Relaxed structures from a DFT study of O on C's site next to P on Si's site in SiC (P63mc); 4H polytype, on the hexagonal site of C and the quasi-cubic site of Si

They can include metastable forms, forms that only their symmetry keeps from distorting, and reference structures, such as a clean host or a free molecule. Many lattices were held, and may come from another functional. Learned potentials proposed many of the starting structures, and made any amorphous part.

A supercell with the defect (79 C, 1 O, 1 P and 79 Si atoms, charge +2, net moment 1 μB), relaxed in HSE06:
160
Lattice="-6.1558 10.6622 0 7.6948 -2.6655 -10.0772 -12.3116 -5.3311 0" pbc="T T T"
Si -3.089 -5.332 -10.075
Si -0.032 -5.315 -10.073
Si -1.545 -2.662 -10.073
Si 1.534 -2.652 -10.075
Si -9.228 -0.005 -10.074
Si -3.08 0.005 -10.061
Si 0.055 -0.034 -10.055
Si 3.102 -0.011 -10.075
Si 1.607 2.633 -10.056
Si -7.726 2.667 -10.074
Si 0 5.326 -10.06
Si 1.53 7.987 -10.075
P -1.297 2.527 -9.971
C -6.151 -5.336 -8.186
C -3.08 -5.33 -8.183
C -7.682 -2.665 -8.189
C -4.611 -2.664 -8.187
C -1.537 -2.666 -8.184
C 1.544 -2.676 -8.188
C 4.622 -2.68 -8.192
C -9.227 -0.001 -8.187
C -6.146 0.008 -8.193
C -3.069 -0.001 -8.186
C 0.018 -0.015 -8.176
C 3.089 -0.008 -8.186
C -1.486 2.636 -8.198
C -10.77 2.661 -8.184
C -7.694 2.671 -8.185
C -4.588 2.686 -8.231
C 1.563 2.656 -8.178
C -6.162 5.332 -8.185
C -3.078 5.293 -8.23
C 0.009 5.324 -8.186
Si -4.616 -6.222 -7.555
Si -6.15 -3.557 -7.56
Si -3.078 -3.556 -7.554
Si -0.001 -3.554 -7.553
Si -7.688 -0.888 -7.559
Si -4.617 -0.892 -7.558
Si 4.624 -0.897 -7.558
Si -9.232 1.775 -7.553
Si -6.157 1.781 -7.569
Si -3.077 1.763 -7.569
Si -4.627 4.448 -7.558
Si -1.523 4.447 -7.567
Si 1.555 4.437 -7.55
Si -3.073 7.101 -7.568
Si 0.008 7.107 -7.552
Si -1.53 -0.899 -7.549
Si 1.559 -0.904 -7.547
Si 0.063 1.741 -7.524
Si 3.103 1.768 -7.55
Si -7.704 4.447 -7.548
C -7.696 -6.227 -5.662
C -9.228 -3.558 -5.659
C -6.157 -3.553 -5.663
C -3.082 -3.551 -5.652
C -10.769 -0.893 -5.661
C -7.692 -0.885 -5.665
C -4.617 -0.883 -5.664
C -1.537 -0.893 -5.657
C 1.544 -0.897 -5.658
C -12.307 1.773 -5.659
C -9.231 1.778 -5.658
C -6.149 1.787 -5.674
C -3.07 1.781 -5.681
C 0.01 1.767 -5.65
C -10.776 4.443 -5.652
C -4.619 4.442 -5.668
C -1.538 4.431 -5.68
C -6.156 7.106 -5.659
C -3.075 7.094 -5.674
C -7.706 4.451 -5.643
Si -6.164 -5.33 -5.053
Si -4.623 -2.658 -5.053
Si -10.762 -2.667 -5.032
Si -7.695 -2.661 -5.044
Si -1.536 -2.67 -5.036
Si -9.231 0.001 -5.039
Si -6.156 0.008 -5.048
Si -3.074 -0.001 -5.045
Si 0.006 -0.012 -5.031
Si 3.079 -0.003 -5.039
Si -10.768 2.665 -5.037
Si -7.695 2.67 -5.04
Si -4.611 2.668 -5.044
Si -1.531 2.661 -5.04
Si -9.249 5.341 -5.031
Si -6.157 5.333 -5.036
Si -3.075 5.324 -5.043
Si 0.006 5.327 -5.042
Si -4.612 7.989 -5.04
Si -1.537 7.991 -5.044
C -9.243 -5.333 -3.151
C -7.704 -2.659 -3.151
C -12.312 -0.002 -3.152
C -6.161 0.013 -3.157
C -3.079 -0.003 -3.153
C -13.85 2.666 -3.151
C -4.611 2.664 -3.155
C -1.537 2.66 -3.153
C -3.074 5.327 -3.154
C -10.775 -2.668 -3.146
C -4.632 -2.65 -3.146
C -9.236 0.003 -3.148
C -0.002 -0.009 -3.146
C -10.768 2.672 -3.137
C -7.697 2.675 -3.142
C -12.333 5.337 -3.145
C -6.16 5.328 -3.14
C -9.272 5.354 -3.085
C -7.695 7.986 -3.136
C -4.614 7.991 -3.149
Si -10.835 6.257 -2.591
Si -10.78 -4.444 -2.519
Si -7.726 -4.431 -2.53
Si -12.312 -1.778 -2.52
Si -9.243 -1.771 -2.52
Si -6.18 -1.754 -2.532
Si -3.076 -1.777 -2.534
Si -13.847 0.889 -2.525
Si -10.773 0.888 -2.522
Si -7.7 0.894 -2.523
Si -4.616 0.889 -2.525
Si -1.538 0.884 -2.522
Si -6.146 3.549 -2.52
Si -15.39 3.554 -2.522
Si -12.313 3.554 -2.534
Si -9.231 3.56 -2.521
Si -3.071 3.551 -2.522
Si -7.695 6.213 -2.52
Si -4.609 6.217 -2.522
Si -6.151 8.879 -2.519
O -11.124 6.422 -0.782
C -10.789 -4.444 -0.622
C -12.313 -1.774 -0.623
C -9.25 -1.768 -0.622
C -6.188 -1.754 -0.631
C -13.835 0.905 -0.627
C -10.766 0.91 -0.624
C -7.698 0.887 -0.625
C -4.613 0.879 -0.626
C -1.546 0.872 -0.625
C -6.134 3.541 -0.62
C -15.388 3.56 -0.623
C -12.281 3.603 -0.635
C -9.189 3.563 -0.59
C -3.065 3.554 -0.625
C -13.892 6.237 -0.629
C -7.673 6.175 -0.589
C -4.597 6.218 -0.624
C -9.254 8.832 -0.635
C -6.163 8.865 -0.622
Si -15.369 0 0
Si -12.307 0.003 0
Si -3.082 -0.012 -0.002
Si -13.85 2.677 -0.002
Si -1.536 2.658 0
Si -12.411 5.345 -0.016
Si -10.831 8.07 -0.016
